Orthorhombic NiCo2Sn2 from first principles

NiCo2Sn2 was derived from CuCo2Sn2 (Pmma; itself a constructed crystal) by replacing Cu by Ni.

How was it computed?
Structure relaxed by PBEsol in the program GPAW. Also run on that structure: r2SCAN (VASP). Relaxed separately: the machine-learned potential MACE-MPA-0.

Computing times, on virtual CPUs of a shared Intel Xeon server
Method | k-points | One run
PBEsol (GPAW) | 7×8×5 | 4.6 min on 8 CPUs
r2SCAN (VASP) | 7×8×5 | not given
MACE-MPA-0 | n/a | under 1 s on 1 CPU
PBEsol+DMFT (w2dynamics) | 8×8×6 | not given
One run is the wall time to compute the 10-atom cell from scratch, at fixed geometry with those k-points, plus any analysis of its bands, orbitals and charges, which differs between methods. DMFT's k-points and times are for primitive cells, which can have fewer atoms, and one run covers its bands and all the iterations of its loop.

The density of states is a broadened average over interpolated bands, and can be 20% or more from the value at the Fermi level itself. The spins were started parallel, and another order may lie lower.

Where are the atoms?
data_NiCo2Sn2
_symmetry_space_group_name_H-M 'Pmma'
_symmetry_Int_Tables_number 51
_cell_length_a 5.132
_cell_length_b 4.023
_cell_length_c 7.05
_cell_angle_alpha 90
_cell_angle_beta 90
_cell_angle_gamma 90
loop_
_atom_site_label
_atom_site_fract_x
_atom_site_fract_y
_atom_site_fract_z
Co1 0 0 0
Co2 0.25 0 0.6601
Ni1 0 0.5 0.5
Sn1 0.25 0 0.3094
Sn2 0.75 0.5 0.1351

What does the calculation predict?
Property | Method and value
Formation energy (eV/atom) | PBEsol gives −0.167, MACE-MPA-0 gives −0.095
Spin moment per atom (μB) | PBEsol gives 0.13, r2SCAN gives 0.22
Volume per atom (Å³) | PBEsol gives 14.56, MACE-MPA-0 gives 15.04
Bulk modulus (GPa) | MACE-MPA-0 gives 150
Density of states at E_F (states/eV per atom) | PBEsol gives 0.75, r2SCAN gives 0.60

It has no band gap in PBEsol, and the states at the Fermi level are mainly Co d. Dynamical mean-field theory (PBEsol+DMFT in w2dynamics; U = 7.3 eV and J = 0.88 eV on Co d; U = 8.5 eV and J = 0.93 eV on Ni d) describes the paramagnet at 600 K. Such results depend on U and J. The paramagnet is a Fermi liquid. It has a mass enhancement of 1.5 and no large unscreened d moment.

What is known of its stability?
At 0 K, MACE-MPA-0 finds no imaginary vibration in a supercell of 40 atoms.